Relaxed structures: Fm-3m CaF2(111) on Cmcm AgCuS(001)

4 cells of CaF2(111) on 4 of AgCuS(001), with [1-10] along [1-10]; the film is strained by +2.5% and +1.1% in the plane and −1.7% along its normal. The learned potential PET-MAD placed the film on the substrate, for up to three pairs of terminations. DFT then relaxed up to 6 Å on each side of the interface, with the rest of the substrate held and the rest of the film rigid, and the same atoms of each slab alone.

The interface (24 Ag, 24 Ca, 24 Cu, 48 F and 24 S atoms), relaxed in r2SCAN+rVV10:
144
Lattice="7.7853 0 0 -3.8096 6.7895 0 0 0 56" pbc="T T F"
S 5.107 3.822 6.581
Ag -1.175 2.937 8.242
Ag 3.758 2.965 8.37
Ag -2.551 5.434 8.36
Ag 3.594 0.185 8.893
S 1.624 5.888 10.347
S -0.253 2.425 10.405
Cu 1.709 1.283 10.499
Cu 5.582 1.326 10.605
Cu -0.241 4.658 10.603
Cu 3.56 4.763 10.573
S -2.236 5.858 10.742
S 3.573 2.494 10.755
Ag 7.72 0.065 12.348
Ag -1.742 3.297 12.421
Ag 1.897 3.424 12.351
Ag 0.401 6.599 12.505
S 2.718 0.688 14.429
S 6.611 0.688 14.429
Cu 0.756 1.837 14.429
Cu 4.648 1.837 14.429
S 0.813 4.083 14.429
S 4.706 4.083 14.429
Cu -1.149 5.232 14.429
Cu 2.744 5.232 14.429
Ag 0 0 16.457
Ag 3.893 0 16.457
Ag -1.905 3.395 16.457
Ag 1.988 3.395 16.457
Cu 1.232 1.558 18.485
Cu 5.125 1.558 18.485
S -0.73 2.707 18.485
S 3.162 2.707 18.485
Cu -0.673 4.953 18.485
Cu 3.22 4.953 18.485
S -2.635 6.102 18.485
S 1.258 6.102 18.485
Ag 0 0 20.513
Ag 3.893 0 20.513
Ag -1.905 3.395 20.513
Ag 1.988 3.395 20.513
S 2.718 0.688 22.541
S 6.611 0.688 22.541
Cu 0.756 1.837 22.541
Cu 4.648 1.837 22.541
S 0.813 4.083 22.541
S 4.706 4.083 22.541
Cu -1.149 5.232 22.541
Cu 2.744 5.232 22.541
Ag 0 0 24.569
Ag 3.893 0 24.569
Ag -1.905 3.395 24.569
Ag 1.988 3.395 24.569
Cu 5.297 1.465 26.433
Cu -0.5 4.847 26.43
S 1.49 5.969 26.398
S 3.306 2.582 26.485
S -2.451 6.037 26.481
Cu 1.329 1.501 26.585
S -0.6 2.632 26.623
Cu 3.46 4.815 26.63
Ag 3.831 0.035 28.208
Ag -1.731 3.315 29
Ag 3.207 3.353 29.057
Ag -3.162 5.776 29.053
Cu 0.724 1.873 29.309
Cu 2.026 5.669 29.898
S 2.486 0.844 30.226
S 6.748 0.81 30.179
S 0.787 3.93 30.179
Cu 4.639 1.317 30.322
Cu -0.688 5.521 30.334
F 4.674 1.868 32.409
F -1.146 5.224 32.412
F 2.791 5.223 32.546
F 0.78 1.843 32.747
Ca 6.643 0.699 33.227
Ca 0.838 4.079 33.229
Ca 2.684 0.731 33.283
Ca 4.687 4.114 33.281
F -1.207 3.008 34.005
F 2.815 2.962 34.024
F -3.008 6.311 34.023
F 0.808 6.385 33.968
F 6.612 0.705 35.529
F 0.819 4.105 35.53
F 2.706 0.717 35.578
F 4.69 4.113 35.597
Ca -1.151 2.975 36.311
Ca 2.743 2.977 36.329
Ca -3.056 6.368 36.328
Ca 0.839 6.369 36.307
F 0.776 1.847 37.068
F 4.686 1.833 37.065
F -1.109 5.235 37.065
F 2.76 5.245 37.072
F -1.157 2.98 38.639
F 2.735 2.98 38.639
F -3.062 6.375 38.639
F 0.83 6.375 38.639
Ca 0.777 1.847 39.391
Ca 4.67 1.847 39.391
Ca -1.128 5.242 39.391
Ca 2.765 5.242 39.391
F 2.712 0.715 40.143
F 6.604 0.715 40.143
F 0.807 4.109 40.143
F 4.7 4.109 40.143
F 0.775 1.849 41.718
F 4.668 1.849 41.718
F -1.13 5.244 41.718
F 2.763 5.244 41.718
Ca 2.709 0.716 42.47
Ca 6.602 0.716 42.47
Ca 0.805 4.111 42.47
Ca 4.697 4.111 42.47
F -1.153 2.978 43.222
F 2.739 2.978 43.222
F -3.058 6.373 43.222
F 0.835 6.373 43.222
F 2.701 0.719 44.799
F 6.594 0.719 44.799
F 0.796 4.114 44.799
F 4.689 4.114 44.799
Ca -1.167 2.983 45.555
Ca 2.725 2.983 45.555
Ca -3.072 6.378 45.555
Ca 0.821 6.378 45.555
F 0.771 1.851 46.308
F 4.663 1.851 46.308
F -1.134 5.246 46.308
F 2.759 5.246 46.308
F -1.17 2.992 47.859
F 2.722 2.992 47.859
F -3.075 6.387 47.859
F 0.817 6.387 47.859
Ca 0.761 1.856 48.62
Ca 4.654 1.856 48.62
Ca -1.144 5.251 48.62
Ca 2.749 5.251 48.62
F 2.693 0.732 49.397
F 6.586 0.732 49.397
F 0.788 4.127 49.397
F 4.681 4.127 49.397

The strained slab of Fm-3m CaF2(111) alone (24 Ca and 48 F atoms), relaxed in r2SCAN+rVV10:
72
Lattice="7.7853 0 0 -3.8096 6.7895 0 0 0 30.24" pbc="T T F"
F 0.809 1.84 6.654
F 4.702 1.84 6.654
F -1.095 5.234 6.654
F 2.797 5.234 6.654
Ca 2.736 0.71 7.43
Ca 6.629 0.71 7.43
Ca 0.832 4.104 7.43
Ca 4.724 4.104 7.43
F -1.125 2.972 8.192
F 2.767 2.972 8.192
F -3.03 6.367 8.192
F 0.863 6.367 8.192
F 2.724 0.717 9.741
F 6.616 0.717 9.741
F 0.819 4.111 9.741
F 4.712 4.111 9.741
Ca -1.143 2.979 10.496
Ca 2.75 2.979 10.496
Ca -3.047 6.374 10.496
Ca 0.845 6.374 10.496
F 0.792 1.848 11.251
F 4.684 1.848 11.251
F -1.113 5.243 11.251
F 2.78 5.243 11.251
F -1.154 2.986 12.828
F 2.739 2.986 12.828
F -3.058 6.381 12.828
F 0.834 6.381 12.828
Ca 0.781 1.853 13.58
Ca 4.673 1.853 13.58
Ca -1.124 5.248 13.58
Ca 2.769 5.248 13.58
F 2.716 0.721 14.332
F 6.608 0.721 14.332
F 0.811 4.115 14.332
F 4.704 4.115 14.332
F 0.779 1.855 15.907
F 4.672 1.855 15.907
F -1.126 5.249 15.907
F 2.767 5.249 15.907
Ca 2.713 0.722 16.659
Ca 6.606 0.722 16.659
Ca 0.808 4.116 16.659
Ca 4.701 4.116 16.659
F -1.149 2.984 17.411
F 2.743 2.984 17.411
F -3.054 6.378 17.411
F 0.839 6.378 17.411
F 2.705 0.725 18.987
F 6.598 0.725 18.987
F 0.8 4.12 18.987
F 4.693 4.12 18.987
Ca -1.163 2.989 19.744
Ca 2.729 2.989 19.744
Ca -3.068 6.383 19.744
Ca 0.824 6.383 19.744
F 0.775 1.857 20.497
F 4.667 1.857 20.497
F -1.13 5.252 20.497
F 2.763 5.252 20.497
F -1.167 2.998 22.048
F 2.726 2.998 22.048
F -3.071 6.393 22.048
F 0.821 6.393 22.048
Ca 0.765 1.862 22.808
Ca 4.658 1.862 22.808
Ca -1.14 5.257 22.808
Ca 2.753 5.257 22.808
F 2.697 0.738 23.586
F 6.59 0.738 23.586
F 0.792 4.132 23.586
F 4.685 4.132 23.586

The interface (24 Ag, 24 Ca, 24 Cu, 48 F and 24 S atoms), relaxed in r2SCAN+rVV10:
144
Lattice="7.7853 0 0 -3.8096 6.7895 0 0 0 57.6" pbc="T T F"
S 5.545 0.659 7.088
S 2.131 3.212 7.149
Cu 3.809 1.879 7.318
Cu 1.909 5.345 7.398
Ag 6.678 1.272 9.116
Ag 3.665 3.816 9.101
Ag 0.833 3.515 9.155
Ag 4.081 0.006 9.266
S 2.532 0.817 11.155
Cu 0.56 1.897 11.317
S 4.33 4.389 11.344
Cu -1.483 5.413 11.321
Cu 2.264 5.489 11.329
Cu 4.327 2.146 11.384
S 0.418 4.198 11.424
S 6.297 0.944 11.501
Ag 0 0 13.203
Ag 3.893 0 13.203
Ag -1.905 3.395 13.203
Ag 1.988 3.395 13.203
Cu 1.232 1.558 15.231
Cu 5.125 1.558 15.231
S -0.73 2.707 15.231
S 3.162 2.707 15.231
Cu -0.673 4.953 15.231
Cu 3.22 4.953 15.231
S -2.635 6.102 15.231
S 1.258 6.102 15.231
Ag 0 0 17.259
Ag 3.893 0 17.259
Ag -1.905 3.395 17.259
Ag 1.988 3.395 17.259
S 2.718 0.688 19.288
S 6.611 0.688 19.288
Cu 0.756 1.837 19.288
Cu 4.648 1.837 19.288
S 0.813 4.083 19.288
S 4.706 4.083 19.288
Cu -1.149 5.232 19.288
Cu 2.744 5.232 19.288
Ag 0 0 21.316
Ag 3.893 0 21.316
Ag -1.905 3.395 21.316
Ag 1.988 3.395 21.316
Cu 1.232 1.558 23.344
Cu 5.125 1.558 23.344
S -0.73 2.707 23.344
S 3.162 2.707 23.344
Cu -0.673 4.953 23.344
Cu 3.22 4.953 23.344
S -2.635 6.102 23.344
S 1.258 6.102 23.344
Ag 0 0 25.372
Ag 3.893 0 25.372
Ag -1.905 3.395 25.372
Ag 1.988 3.395 25.372
S 4.26 4.281 26.963
Cu 0.685 1.937 27.214
S 6.436 0.854 27.31
Cu 4.457 1.999 27.274
Cu -1.509 5.325 27.26
Cu 2.271 5.468 27.31
S 2.59 0.758 27.415
S 0.488 4.182 27.389
Ag -3.674 6.784 29.169
Ag 4.639 3.892 29.284
Ag -0.423 3.123 29.419
Ag 3.557 1.286 29.821
S 1.602 0.201 31.183
S 5.614 2.581 31.22
Cu -0.265 1.404 31.387
Cu -2.143 4.81 31.415
F -0.296 1.412 33.579
F -2.149 4.783 33.621
F 1.713 4.78 33.556
F 3.627 1.394 33.673
Ca 1.685 0.28 34.289
Ca 5.525 0.254 34.337
Ca 3.636 3.634 34.326
Ca -0.225 3.669 34.366
F 1.669 2.531 35.089
F 5.602 2.534 35.108
F -0.207 5.901 35.098
F 3.678 5.925 35.063
F 1.655 0.272 36.626
F 5.541 0.267 36.638
F 3.633 3.663 36.63
F -0.248 3.667 36.662
Ca 1.681 2.527 37.403
Ca 5.572 2.533 37.401
Ca -0.228 5.929 37.405
Ca 3.671 5.929 37.385
F -0.278 1.395 38.149
F -2.189 4.796 38.148
F 3.614 1.401 38.152
F 1.714 4.796 38.151
F 1.669 2.539 39.722
F 5.562 2.539 39.722
F -0.236 5.934 39.722
F 3.657 5.934 39.722
Ca -0.289 1.406 40.474
Ca 3.603 1.406 40.474
Ca -2.194 4.801 40.474
Ca 1.699 4.801 40.474
F 1.646 0.274 41.226
F 5.538 0.274 41.226
F -0.259 3.668 41.226
F 3.634 3.668 41.226
F -0.291 1.407 42.801
F 3.602 1.407 42.801
F -2.196 4.802 42.801
F 1.697 4.802 42.801
Ca 1.643 0.275 43.553
Ca 5.536 0.275 43.553
Ca -0.261 3.669 43.553
Ca 3.631 3.669 43.553
F 1.673 2.537 44.305
F 5.566 2.537 44.305
F -0.231 5.931 44.305
F 3.661 5.931 44.305
F 1.635 0.278 45.881
F 5.528 0.278 45.881
F -0.27 3.673 45.881
F 3.623 3.673 45.881
Ca 1.659 2.542 46.638
Ca 5.552 2.542 46.638
Ca -0.245 5.936 46.638
Ca 3.647 5.936 46.638
F -0.295 1.41 47.391
F 3.597 1.41 47.391
F -2.2 4.805 47.391
F 1.693 4.805 47.391
F 1.656 2.551 48.942
F 5.549 2.551 48.942
F -0.249 5.946 48.942
F 3.644 5.946 48.942
Ca -0.305 1.415 49.702
Ca 3.588 1.415 49.702
Ca -2.21 4.81 49.702
Ca 1.683 4.81 49.702
F 1.627 0.29 50.48
F 5.52 0.29 50.48
F -0.278 3.685 50.48
F 3.615 3.685 50.48

The interface (24 Ag, 24 Ca, 24 Cu, 48 F and 24 S atoms), relaxed in r2SCAN+rVV10:
144
Lattice="7.7853 0 0 -3.8096 6.7895 0 0 0 56" pbc="T T F"
S 0.767 6.334 7.002
S 2.717 3.165 7.07
S -3.275 6.316 7.064
Cu 1.419 1.466 7.354
Cu 4.026 1.543 7.511
Cu 2.586 5.333 7.558
Cu -1.249 5.889 7.551
Ag 4.674 4.073 8.814
Ag 7.481 0.446 9.168
Ag 1.484 3.445 9.174
Ag 0.589 6.497 9.508
S 2.595 0.761 11.209
Cu 4.434 2.026 11.22
Cu -1.413 5.327 11.206
S 6.414 0.891 11.302
Cu 0.664 1.894 11.269
S 0.548 4.159 11.299
S 4.438 4.245 11.286
Cu 2.44 5.416 11.288
Ag 0 0 13.173
Ag 3.893 0 13.173
Ag -1.905 3.395 13.173
Ag 1.988 3.395 13.173
Cu 1.232 1.558 15.201
Cu 5.125 1.558 15.201
S -0.73 2.707 15.201
S 3.162 2.707 15.201
Cu -0.673 4.953 15.201
Cu 3.22 4.953 15.201
S -2.635 6.102 15.201
S 1.258 6.102 15.201
Ag 0 0 17.229
Ag 3.893 0 17.229
Ag -1.905 3.395 17.229
Ag 1.988 3.395 17.229
S 2.718 0.688 19.257
S 6.611 0.688 19.257
Cu 0.756 1.837 19.257
Cu 4.648 1.837 19.257
S 0.813 4.083 19.257
S 4.706 4.083 19.257
Cu -1.149 5.232 19.257
Cu 2.744 5.232 19.257
Ag 0 0 21.285
Ag 3.893 0 21.285
Ag -1.905 3.395 21.285
Ag 1.988 3.395 21.285
Cu 1.232 1.558 23.313
Cu 5.125 1.558 23.313
S -0.73 2.707 23.313
S 3.162 2.707 23.313
Cu -0.673 4.953 23.313
Cu 3.22 4.953 23.313
S -2.635 6.102 23.313
S 1.258 6.102 23.313
Ag 3.717 0.288 25.252
Ag 5.851 3.05 25.465
Ag -3.601 6.563 25.52
Ag 2.973 3.635 25.659
S 0.512 4.241 26.395
Cu 1.909 5.828 26.943
Cu 0.985 2.169 27.001
Cu -1.438 5.343 27.12
S 2.706 0.758 27.537
Cu 4.88 1.45 27.529
S 6.984 0.683 27.61
S 4.768 3.793 27.674
Ag 2.614 3.917 28.761
Ag 0.307 6.152 29.178
Ag -1.218 3.667 29.274
Ag 0.704 1.547 29.583
S 0.868 4.046 30.379
F 0.742 0.463 31.733
F 4.561 0.357 31.965
F -1.398 3.707 32.252
F 2.816 3.706 32.445
Ca -1.208 5.987 32.83
Ca 2.653 5.962 32.839
Ca 4.606 2.495 32.877
Ca 0.715 2.646 32.871
F 2.589 1.368 33.615
F 6.594 1.379 33.587
F 0.697 4.913 33.605
F 4.634 5.155 33.638
F 4.595 2.631 35.119
F 0.689 2.635 35.163
F -1.182 6.005 35.202
F 2.629 6.004 35.18
Ca 2.619 1.48 35.922
Ca 6.52 1.48 35.92
Ca 0.714 4.885 35.929
Ca 4.61 4.903 35.908
F 0.658 0.363 36.663
F 4.559 0.386 36.677
F -1.253 3.736 36.671
F 2.664 3.739 36.668
F 2.609 1.5 38.24
F 6.502 1.5 38.24
F 0.705 4.894 38.24
F 4.597 4.894 38.24
Ca 0.651 0.367 38.992
Ca 4.544 0.367 38.992
Ca -1.254 3.761 38.992
Ca 2.639 3.761 38.992
F 0.681 2.629 39.743
F 4.574 2.629 39.743
F -1.224 6.024 39.743
F 2.669 6.024 39.743
F 0.649 0.368 41.319
F 4.542 0.368 41.319
F -1.256 3.763 41.319
F 2.637 3.763 41.319
Ca 0.679 2.63 42.071
Ca 4.571 2.63 42.071
Ca -1.226 6.025 42.071
Ca 2.667 6.025 42.071
F 2.614 1.497 42.822
F 6.506 1.497 42.822
F 0.709 4.892 42.822
F 4.601 4.892 42.822
F 0.67 2.634 44.399
F 4.563 2.634 44.399
F -1.234 6.028 44.399
F 2.658 6.028 44.399
Ca 2.599 1.502 45.155
Ca 6.492 1.502 45.155
Ca 0.695 4.897 45.155
Ca 4.587 4.897 45.155
F 0.645 0.37 45.909
F 4.538 0.37 45.909
F -1.26 3.765 45.909
F 2.633 3.765 45.909
F 2.596 1.511 47.46
F 6.489 1.511 47.46
F 0.692 4.906 47.46
F 4.584 4.906 47.46
Ca 0.635 0.376 48.22
Ca 4.528 0.376 48.22
Ca -1.27 3.77 48.22
Ca 2.623 3.77 48.22
F 0.663 2.646 48.998
F 4.555 2.646 48.998
F -1.242 6.041 48.998
F 2.65 6.041 48.998
